Relaxed point defects in Hf3ZrN4 (P63/mmc)

Each is one defect in a periodic cell, named by the atoms that it adds and removes. Nearby atoms may have rearranged, and its site needn't be the most stable one. Unless it was free, the lattice is the bulk crystal's, which may come from another functional.

One interstitial H atom (HHf24N32Zr8), relaxed in r2SCAN with the lattice free:
65
Lattice="3.1956 5.535 0 3.1956 -5.535 0 0 0 -21.298" pbc="T T T"
N 3.202 -3.685 -19.994
N 1.604 -0.918 -19.994
N 4.8 -0.917 -19.992
N 3.202 1.85 -19.994
Hf 3.203 -1.839 -18.717
Hf 1.604 0.928 -18.733
Hf 4.8 0.926 -18.717
Hf 3.2 3.696 -18.717
N 4.8 -2.751 -17.459
N 3.212 -0.001 -17.459
N 6.388 -0.001 -17.459
N 1.604 -2.762 -17.438
Zr 3.178 -3.671 -15.994
Zr 1.604 -0.945 -15.994
Zr 4.8 -0.917 -15.994
H 1.604 0.928 -15.994
Zr 3.226 1.864 -15.994
N 1.604 -2.762 -14.55
N 4.8 -2.751 -14.528
N 3.212 -0.001 -14.528
N 6.388 -0.001 -14.528
Hf 3.203 -1.839 -13.27
Hf 1.604 0.928 -13.254
Hf 4.8 0.926 -13.27
Hf 3.2 3.696 -13.27
N 3.202 -3.685 -11.993
N 1.604 -0.918 -11.993
N 4.8 -0.917 -11.996
N 3.202 1.85 -11.993
Hf 1.604 -2.762 -10.669
Hf 0.008 0.006 -10.663
Hf 3.2 0.006 -10.663
Hf 1.604 2.77 -10.663
N 3.201 -1.841 -9.316
N 1.604 0.928 -9.317
N 4.8 0.929 -9.316
N 3.203 3.694 -9.316
Hf 3.203 -3.686 -8.028
Hf 1.604 -0.916 -8.028
Hf 4.8 -0.917 -8.026
Hf 3.201 1.849 -8.028
N 1.604 -2.762 -6.785
N 0.005 0.004 -6.786
N 3.203 0.004 -6.786
N 1.604 2.774 -6.786
Zr 3.202 -1.84 -5.345
Zr 1.604 0.928 -5.345
Zr 4.8 0.927 -5.345
Zr 3.202 3.695 -5.345
N 1.604 -2.762 -3.904
N 0.005 0.004 -3.903
N 3.203 0.004 -3.903
N 1.604 2.774 -3.903
Hf 3.203 -3.686 -2.661
Hf 1.604 -0.916 -2.661
Hf 4.8 -0.917 -2.664
Hf 3.201 1.849 -2.661
N 3.201 -1.841 -1.374
N 1.604 0.928 -1.373
N 4.8 0.929 -1.374
N 3.203 3.694 -1.374
Hf 1.604 -2.762 -0.02
Hf 0.008 0.006 -0.027
Hf 3.2 0.006 -0.027
Hf 1.604 2.77 -0.027

One interstitial O atom (Hf42N56OZr14), relaxed in r2SCAN with the lattice free:
113
Lattice="6.4104 5.5516 0 1.6026 -8.3273 0 0 0 -21.2659" pbc="T T T"
N 3.208 -3.708 -19.983
N 6.407 -3.709 -19.983
N 4.808 -0.939 -19.983
N 6.41 1.841 -19.985
N 1.641 -6.508 -19.94
N 1.602 -0.89 -19.94
N 3.167 1.818 -19.94
Hf 1.597 -4.622 -18.696
Hf 4.814 -4.623 -18.698
Hf 3.213 -1.873 -18.698
Hf 6.395 -1.861 -18.698
Hf 4.823 0.914 -18.696
Hf 6.401 3.679 -18.696
Hf 1.602 0.916 -18.495
N 3.204 -5.382 -17.51
N 7.858 -2.875 -17.51
N 3.36 -0.098 -17.51
N 1.606 -2.784 -17.426
N 4.808 -2.785 -17.433
N 6.41 -0.013 -17.426
N 4.805 2.768 -17.426
O 1.602 0.916 -16.336
Zr 1.502 -6.434 -15.952
Zr 3.214 -3.713 -15.96
Zr 6.407 -3.701 -15.96
Zr 1.607 -1.048 -15.952
Zr 4.801 -0.942 -15.96
Zr 6.41 1.841 -15.962
Zr 3.301 1.902 -15.952
N 3.206 -5.54 -14.475
N 1.607 -2.8 -14.483
N 4.808 -2.785 -14.5
N 3.223 -0.021 -14.475
N 6.396 -0.006 -14.483
N 4.818 2.777 -14.483
N 6.392 5.533 -14.475
Hf 1.605 -4.624 -13.247
Hf 4.803 -4.623 -13.246
Hf 3.218 -1.862 -13.246
Hf 6.402 -1.871 -13.246
Hf 1.602 0.916 -13.236
Hf 4.817 0.908 -13.247
Hf 6.399 3.688 -13.247
N 1.598 -6.485 -11.967
N 3.202 -3.719 -11.958
N 6.419 -3.709 -11.958
N 1.604 -0.939 -11.967
N 4.802 -0.928 -11.958
N 3.208 1.844 -11.967
N 6.41 1.841 -11.948
Hf 3.205 -5.568 -10.627
Hf 1.607 -2.78 -10.632
Hf 4.808 -2.785 -10.632
Hf 0.006 -0.007 -10.627
Hf 3.2 -0.006 -10.627
Hf 6.413 -0.016 -10.632
Hf 4.801 2.768 -10.632
N 1.597 -4.632 -9.298
N 4.809 -4.635 -9.297
N 3.205 -1.862 -9.297
N 6.409 -1.86 -9.297
N 1.602 0.916 -9.293
N 4.814 0.919 -9.298
N 6.41 3.685 -9.298
Hf 1.605 -6.487 -8.01
Hf 3.207 -3.712 -8.009
Hf 6.411 -3.708 -8.009
Hf 1.602 -0.932 -8.01
Hf 4.805 -0.936 -8.009
Hf 3.203 1.84 -8.01
Hf 6.41 1.841 -8
N 3.206 -5.56 -6.768
N 1.603 -2.785 -6.77
N 4.808 -2.785 -6.77
N 3.205 -0.01 -6.768
N 6.411 -0.01 -6.77
N 4.807 2.766 -6.77
N 6.409 5.542 -6.768
Zr 1.603 -4.636 -5.331
Zr 4.807 -4.635 -5.333
Zr 3.206 -1.86 -5.333
Zr 6.41 -1.861 -5.333
Zr 1.602 0.916 -5.332
Zr 4.807 0.916 -5.331
Zr 6.41 3.692 -5.331
N 3.206 -5.562 -3.892
N 1.599 -2.786 -3.895
N 4.808 -2.785 -3.9
N 3.204 -0.01 -3.892
N 6.411 -0.006 -3.895
N 4.81 2.764 -3.895
N 6.41 5.543 -3.892
Hf 1.603 -6.487 -2.655
Hf 3.204 -3.706 -2.655
Hf 6.407 -3.713 -2.655
Hf 1.602 -0.934 -2.655
Hf 4.812 -0.936 -2.655
Hf 3.204 1.84 -2.655
Hf 6.41 1.841 -2.645
N 1.607 -4.643 -1.369
N 4.807 -4.642 -1.366
N 3.2 -1.856 -1.366
N 6.416 -1.858 -1.366
N 1.602 0.916 -1.356
N 4.799 0.915 -1.369
N 6.414 3.699 -1.369
Hf 4.808 -2.785 -0.052
Hf 3.203 -5.561 -0.023
Hf 1.597 -2.793 -0.041
Hf 3.206 -0.008 -0.023
Hf 6.406 -0.001 -0.041
Hf 4.817 2.765 -0.041
Hf 6.411 5.541 -0.023

One interstitial F atom (FHf42N56Zr14), relaxed in r2SCAN with the lattice free:
113
Lattice="6.4074 5.5489 0 1.6018 -8.3234 0 0 0 -21.2829" pbc="T T T"
Hf 3.198 -5.56 -21.267
Hf 1.602 -2.789 -21.272
Hf 4.812 -2.781 -21.272
Hf 0.002 -0.002 -21.267
Hf 3.201 -0.005 -21.272
Hf 6.414 -0.013 -21.267
Hf 4.807 2.766 -21.275
N 1.603 -6.483 -19.931
N 3.207 -3.703 -19.936
N 6.408 -3.712 -19.934
N 1.606 -0.938 -19.936
N 4.801 -0.934 -19.936
N 3.208 1.842 -19.934
N 6.406 1.843 -19.934
Hf 1.604 -4.636 -18.648
Hf 4.806 -4.634 -18.644
Hf 3.205 -1.858 -18.642
Hf 6.411 -1.856 -18.648
Hf 1.599 0.917 -18.648
Hf 4.808 0.916 -18.644
Hf 6.408 3.692 -18.644
N 3.206 -5.559 -17.404
N 1.603 -2.783 -17.405
N 4.806 -2.783 -17.405
N 3.205 -0.009 -17.405
N 6.409 -0.008 -17.404
N 4.807 2.766 -17.405
N 6.407 5.54 -17.404
Zr 1.603 -6.483 -15.968
Zr 3.205 -3.709 -15.968
Zr 6.409 -3.708 -15.968
Zr 1.602 -0.934 -15.968
Zr 4.807 -0.933 -15.968
Zr 3.205 1.841 -15.968
Zr 6.408 1.841 -15.968
N 3.206 -5.559 -14.532
N 1.603 -2.783 -14.53
N 4.806 -2.783 -14.53
N 3.205 -0.009 -14.53
N 6.409 -0.008 -14.532
N 4.807 2.766 -14.531
N 6.407 5.54 -14.532
Hf 1.604 -4.636 -13.288
Hf 4.806 -4.634 -13.292
Hf 3.205 -1.858 -13.294
Hf 6.411 -1.856 -13.288
Hf 1.599 0.917 -13.288
Hf 4.808 0.916 -13.292
Hf 6.408 3.692 -13.292
N 1.603 -6.483 -12.005
N 3.207 -3.703 -12
N 6.408 -3.712 -12.002
N 1.606 -0.938 -12
N 4.801 -0.934 -12
N 3.208 1.842 -12.002
N 6.406 1.843 -12.002
Hf 3.198 -5.56 -10.669
Hf 1.602 -2.789 -10.664
Hf 4.812 -2.781 -10.664
Hf 0.002 -0.002 -10.669
Hf 3.201 -0.005 -10.664
Hf 6.414 -0.013 -10.669
Hf 4.807 2.766 -10.661
N 1.603 -4.634 -9.324
N 4.799 -4.633 -9.344
N 3.205 -1.858 -9.348
N 6.409 -1.858 -9.324
N 1.602 0.917 -9.324
N 4.811 0.91 -9.344
N 6.412 3.698 -9.344
Hf 1.603 -6.483 -8.051
Hf 3.225 -3.705 -8.054
Hf 6.414 -3.723 -8.057
Hf 1.596 -0.952 -8.054
Hf 4.794 -0.918 -8.054
Hf 6.393 1.843 -8.057
Hf 3.215 1.853 -8.057
N 3.247 -5.536 -6.836
N 1.596 -2.77 -6.793
N 4.798 -2.796 -6.793
N 3.22 -0.01 -6.793
N 6.368 0.017 -6.836
N 4.807 2.766 -6.791
N 6.406 5.493 -6.836
F 1.603 -6.483 -5.327
Zr 4.795 -4.66 -5.327
Zr 1.596 -4.455 -5.327
Zr 6.258 -1.954 -5.327
Zr 3.205 -1.858 -5.327
Zr 1.761 0.833 -5.327
Zr 4.836 0.919 -5.327
Zr 6.391 3.714 -5.327
N 1.596 -2.77 -3.86
N 4.798 -2.796 -3.86
N 3.22 -0.01 -3.86
N 4.807 2.766 -3.862
N 3.247 -5.536 -3.817
N 6.368 0.017 -3.817
N 6.406 5.493 -3.817
Hf 1.603 -6.483 -2.602
Hf 3.225 -3.705 -2.599
Hf 6.414 -3.723 -2.596
Hf 1.596 -0.952 -2.599
Hf 4.794 -0.918 -2.599
Hf 6.393 1.843 -2.596
Hf 3.215 1.853 -2.596
N 1.603 -4.634 -1.329
N 4.799 -4.633 -1.309
N 3.205 -1.858 -1.305
N 6.409 -1.858 -1.329
N 1.602 0.917 -1.329
N 4.811 0.91 -1.309
N 6.412 3.698 -1.309

One interstitial Co atom (CoHf42N56Zr14), relaxed in r2SCAN with the lattice free:
113
Lattice="6.4088 5.5425 -0.0153 1.6122 -8.3254 -0.0333 0.1058 -0.0639 -21.3682" pbc="T T T"
N 1.759 -6.568 -20.205
N 3.353 -3.811 -20.111
N 6.586 -3.785 -20.134
N 1.755 -1.123 -20.147
N 4.995 -1.057 -20.086
N 6.594 1.711 -20.102
N 3.421 1.798 -20.133
Hf 1.892 0.731 -19.11
Hf 4.998 -4.672 -18.818
Hf 3.369 -1.96 -18.786
Hf 4.958 0.807 -18.783
Hf 6.548 3.536 -18.801
Hf 1.777 -4.805 -18.704
Hf 6.651 -1.921 -18.721
N 3.512 -5.49 -17.589
N 3.355 -0.11 -17.586
N 6.516 5.242 -17.583
N 1.722 -2.876 -17.522
N 4.941 -2.847 -17.536
N 4.92 2.701 -17.515
N 6.414 -0.018 -17.445
Co 2.487 -6.985 -17.268
Zr 1.663 -0.983 -16.075
Zr 3.267 1.823 -16.07
Zr 3.268 -3.735 -16.031
Zr 6.473 -3.749 -16.046
Zr 4.815 -0.976 -16.048
Zr 6.446 1.841 -16.028
Zr 1.4 -6.365 -15.69
N 1.609 -2.776 -14.557
N 4.815 -2.794 -14.569
N 8.007 -2.796 -14.56
N 3.188 -0.003 -14.585
N 4.808 2.763 -14.554
N 3.209 -5.543 -14.545
N 6.306 0.044 -14.464
Hf 4.797 -4.637 -13.358
Hf 1.594 -4.581 -13.251
Hf 3.194 -1.854 -13.349
Hf 6.364 -1.879 -13.266
Hf 1.586 0.922 -13.306
Hf 4.775 0.934 -13.316
Hf 6.402 3.704 -13.333
N 1.604 -6.481 -12.018
N 3.227 -3.701 -12.022
N 6.417 -3.732 -12.037
N 1.605 -0.934 -12.014
N 4.782 -0.92 -12.015
N 6.386 1.846 -12.008
N 3.184 1.852 -11.995
Hf 3.2 -5.564 -10.69
Hf 1.608 -2.791 -10.684
Hf 4.812 -2.786 -10.701
Hf 8.028 -2.784 -10.706
Hf 3.206 -0.014 -10.677
Hf 6.419 -0.022 -10.687
Hf 4.816 2.768 -10.678
N 4.825 -4.644 -9.372
N 3.217 -1.867 -9.355
N 6.416 -1.876 -9.364
N 4.812 0.91 -9.358
N 6.417 3.683 -9.354
N 1.612 -4.63 -9.347
N 1.618 0.911 -9.337
Hf 1.623 -6.49 -8.079
Hf 3.227 -3.717 -8.069
Hf 6.432 -3.719 -8.079
Hf 1.612 -0.943 -8.057
Hf 4.826 -0.941 -8.066
Hf 6.424 1.823 -8.07
Hf 3.213 1.828 -8.047
N 3.231 -5.572 -6.833
N 1.627 -2.798 -6.82
N 4.833 -2.801 -6.833
N 8.043 -2.801 -6.849
N 3.225 -0.026 -6.818
N 6.436 -0.026 -6.829
N 4.83 2.749 -6.82
Zr 1.638 -4.652 -5.386
Zr 4.845 -4.654 -5.403
Zr 3.239 -1.878 -5.387
Zr 6.446 -1.883 -5.402
Zr 1.632 0.899 -5.37
Zr 4.839 0.892 -5.384
Zr 6.439 3.668 -5.384
N 3.253 -5.586 -3.96
N 4.855 -2.807 -3.953
N 6.448 -0.04 -3.957
N 1.645 -2.81 -3.941
N 0.039 -0.034 -3.929
N 3.245 -0.031 -3.947
N 4.846 2.74 -3.948
Hf 1.65 -6.517 -2.723
Hf 3.263 -3.742 -2.724
Hf 6.464 -3.747 -2.723
Hf 1.657 -0.962 -2.704
Hf 4.85 -0.963 -2.694
Hf 3.26 1.815 -2.685
Hf 6.454 1.808 -2.724
N 1.654 -4.675 -1.408
N 4.855 -4.643 -1.429
N 3.252 -1.913 -1.41
N 6.478 -1.89 -1.427
N 1.638 0.887 -1.431
N 4.885 0.883 -1.423
N 6.467 3.648 -1.417
Hf 3.285 -5.59 -0.098
Hf 1.656 -2.826 -0.071
Hf 4.881 -2.799 -0.085
Hf 0.046 -0.051 -0.065
Hf 3.27 -0.041 -0.114
Hf 6.449 -0.049 -0.065
Hf 4.843 2.716 -0.092

One interstitial C atom (CHf42N56Zr14), relaxed in r2SCAN with the lattice free:
113
Lattice="-6.3886 -5.5424 -0.03 -8.007 2.7957 -0.0204 -0.0666 -0.0373 -21.2854" pbc="T T T"
N -9.704 -3.758 -20.002
N -6.502 -3.757 -19.992
N -11.315 -0.977 -19.999
N -8.117 -0.966 -19.994
N -4.918 -0.981 -19.982
N -1.717 -0.984 -19.962
N -6.52 1.799 -19.995
Hf -8.107 -4.682 -18.695
Hf -12.929 -1.899 -18.728
Hf -9.704 -1.901 -18.713
Hf -6.527 -1.917 -18.71
Hf -3.328 -1.922 -18.698
Hf -8.125 0.877 -18.69
Hf -4.918 0.876 -18.693
N -11.302 -2.851 -17.508
N -8.095 -2.832 -17.455
N -4.932 -2.846 -17.505
N -6.549 -0.028 -17.486
N -3.308 -0.07 -17.42
N -0.135 -0.075 -17.409
N -9.726 -0.036 -17.442
Zr -9.65 -3.74 -15.996
Zr -6.47 -3.748 -16.003
Zr -11.233 -1.155 -16.029
Zr -8.096 -0.969 -15.996
Zr -5.034 -0.821 -16.013
Zr -6.526 1.831 -15.988
Zr -1.752 -1.01 -15.91
N -3.648 -2.106 -15.288
C -4.777 -2.759 -14.626
N -11.222 -2.811 -14.539
N -8.032 -2.783 -14.534
N -6.464 0.019 -14.519
N -0.069 -0.041 -14.51
N -9.48 -0.069 -14.45
N -3.209 0.153 -14.424
Hf -7.991 -4.603 -13.267
Hf -6.406 -1.861 -13.276
Hf -12.824 -1.824 -13.295
Hf -9.603 -1.846 -13.267
Hf -3.186 -1.844 -13.253
Hf -8.002 0.93 -13.256
Hf -4.819 0.939 -13.253
N -9.609 -3.69 -11.974
N -6.396 -3.695 -11.968
N -11.203 -0.905 -11.976
N -8.011 -0.917 -11.966
N -4.801 -0.92 -11.95
N -1.618 -0.934 -11.938
N -6.411 1.856 -11.949
Hf -14.397 -2.745 -10.664
Hf -11.213 -2.763 -10.649
Hf -7.994 -2.768 -10.648
Hf -4.807 -2.78 -10.642
Hf -9.606 0.017 -10.627
Hf -6.415 -0.002 -10.625
Hf -3.208 0.009 -10.61
N -8.006 -4.621 -9.307
N -3.21 -1.858 -9.295
N -12.803 -1.826 -9.317
N -9.609 -1.85 -9.316
N -6.406 -1.848 -9.303
N -8.014 0.942 -9.306
N -4.818 0.93 -9.294
Hf -9.609 -3.692 -8.018
Hf -6.413 -3.702 -8.017
Hf -11.216 -0.91 -8.026
Hf -8.014 -0.918 -8.018
Hf -4.81 -0.925 -8.011
Hf -1.61 -0.937 -7.995
Hf -6.422 1.851 -8.01
N -14.411 -2.758 -6.797
N -11.218 -2.765 -6.788
N -8.012 -2.773 -6.775
N -4.813 -2.781 -6.768
N -9.622 0.007 -6.777
N -6.419 0.001 -6.766
N -3.219 -0.007 -6.758
Zr -12.82 -1.839 -5.353
Zr -8.015 -4.628 -5.343
Zr -6.419 -1.854 -5.333
Zr -3.219 -1.859 -5.324
Zr -9.618 -1.846 -5.343
Zr -8.027 0.929 -5.334
Zr -4.826 0.921 -5.323
N -11.222 -2.771 -3.912
N -8.022 -2.778 -3.902
N -4.822 -2.785 -3.892
N -9.629 0.003 -3.905
N -6.429 -0.005 -3.892
N -3.227 -0.01 -3.883
N -0.028 -0.018 -3.872
Hf -9.624 -3.706 -2.667
Hf -6.426 -3.71 -2.664
Hf -11.231 -0.918 -2.672
Hf -8.034 -0.93 -2.662
Hf -6.438 1.844 -2.658
Hf -4.828 -0.936 -2.65
Hf -1.631 -0.946 -2.632
N -8.023 -4.63 -1.377
N -12.835 -1.855 -1.385
N -9.634 -1.853 -1.376
N -6.435 -1.861 -1.369
N -3.237 -1.87 -1.36
N -8.034 0.921 -1.365
N -4.846 0.916 -1.355
Hf -11.229 -2.778 -0.046
Hf -8.039 -2.789 -0.036
Hf -4.831 -2.791 -0.032
Hf -9.648 0.001 -0.04
Hf -6.444 -0.015 -0.03
Hf -3.239 -0.025 -0.025
Hf -0.055 -0.026 -0.007

One interstitial Cl atom (ClHf42N56Zr14), relaxed in r2SCAN with the lattice free:
113
Lattice="6.4348 5.5651 -0.0002 1.6106 -8.3498 -0.0003 0.0012 -0.0005 -21.326" pbc="T T T"
Hf 3.219 -5.592 -21.301
Hf 1.613 -2.812 -21.304
Hf 4.823 -2.813 -21.304
Hf 3.217 -0.039 -21.306
Hf 6.447 -0.038 -21.311
Hf 4.826 2.764 -21.31
Hf 6.435 5.531 -21.302
N 1.612 -6.523 -19.98
N 3.22 -3.743 -19.981
N 6.437 -3.744 -19.978
N 1.613 -0.955 -19.976
N 4.83 -0.949 -19.981
N 3.225 1.821 -19.982
N 6.429 1.82 -19.982
Hf 1.616 -4.666 -18.696
Hf 4.829 -4.668 -18.696
Hf 3.22 -1.89 -18.698
Hf 6.437 -1.889 -18.7
Hf 1.607 0.9 -18.697
Hf 4.828 0.895 -18.686
Hf 6.441 3.682 -18.696
N 3.221 -5.598 -17.454
N 1.609 -2.812 -17.451
N 4.832 -2.811 -17.454
N 3.218 -0.03 -17.457
N 6.44 -0.031 -17.458
N 4.827 2.752 -17.454
N 6.435 5.536 -17.456
Zr 1.612 -6.523 -16.018
Zr 3.223 -3.74 -16.02
Zr 6.438 -3.743 -16.02
Zr 1.61 -0.957 -16.018
Zr 4.827 -0.957 -16.018
Zr 3.22 1.826 -16.017
Zr 6.437 1.826 -16.018
N 3.222 -5.597 -14.591
N 1.609 -2.813 -14.576
N 4.826 -2.815 -14.58
N 3.227 -0.029 -14.588
N 6.433 -0.029 -14.587
N 4.826 2.75 -14.578
N 6.438 5.535 -14.588
Hf 1.618 -4.678 -13.364
Hf 3.208 -1.882 -13.356
Hf 6.441 -1.891 -13.369
Hf 4.818 -4.669 -13.349
Hf 1.618 0.895 -13.346
Hf 4.835 0.899 -13.344
Hf 6.429 3.686 -13.343
N 1.606 -6.51 -12.075
N 6.431 -3.744 -12.069
N 1.618 -0.97 -12.058
N 4.821 -0.975 -12.069
N 3.219 1.827 -12.075
N 6.456 1.831 -12.071
N 3.214 -3.74 -12.048
Hf 0.008 -0.027 -10.754
Hf 3.228 -5.605 -10.698
Hf 1.609 -2.816 -10.707
Hf 4.844 -2.83 -10.708
Hf 3.209 -0.021 -10.73
Hf 6.432 -0.018 -10.739
Hf 4.821 2.748 -10.73
N 6.367 -1.944 -9.462
N 4.912 0.843 -9.479
N 1.656 -4.624 -9.375
N 4.773 -4.63 -9.368
N 3.209 -1.892 -9.372
N 1.604 0.898 -9.413
N 6.452 3.704 -9.413
Hf 1.42 -6.582 -8.306
Hf 3.427 1.765 -8.299
Hf 6.438 -3.779 -8.099
Hf 1.596 -0.877 -8.062
Hf 4.832 -0.934 -8.085
Hf 6.444 1.831 -8.1
Hf 3.211 -3.578 -7.949
Cl 3.23 -5.909 -6.886
N 1.407 -2.66 -6.912
N 5.04 -2.681 -6.904
N 3.223 -0.015 -6.805
N 6.464 -0.009 -6.818
N 4.807 2.77 -6.806
N 6.428 5.558 -6.83
N 3.214 -3.774 -5.811
Zr 1.455 -4.599 -5.285
Zr 4.977 -4.597 -5.289
Zr 6.471 -1.862 -5.346
Zr 3.231 -1.827 -5.346
Zr 4.809 0.923 -5.343
Zr 6.431 3.702 -5.331
Zr 1.615 0.768 -5.16
N 3.218 -5.625 -3.795
N 1.583 -2.798 -3.817
N 4.861 -2.787 -3.829
N 3.232 -0.029 -3.812
N 6.416 -0.037 -3.825
N 4.837 2.753 -3.816
N 6.429 5.526 -3.837
Hf 1.612 -6.526 -2.6
Hf 3.218 -3.759 -2.596
Hf 6.46 -3.726 -2.602
Hf 1.602 -0.977 -2.58
Hf 4.829 -0.954 -2.616
Hf 3.217 1.827 -2.602
Hf 6.414 1.826 -2.6
N 1.608 -4.669 -1.313
N 4.834 -4.667 -1.314
N 3.223 -1.893 -1.314
N 6.429 -1.885 -1.309
N 1.612 0.907 -1.305
N 4.822 0.896 -1.292
N 6.437 3.669 -1.301
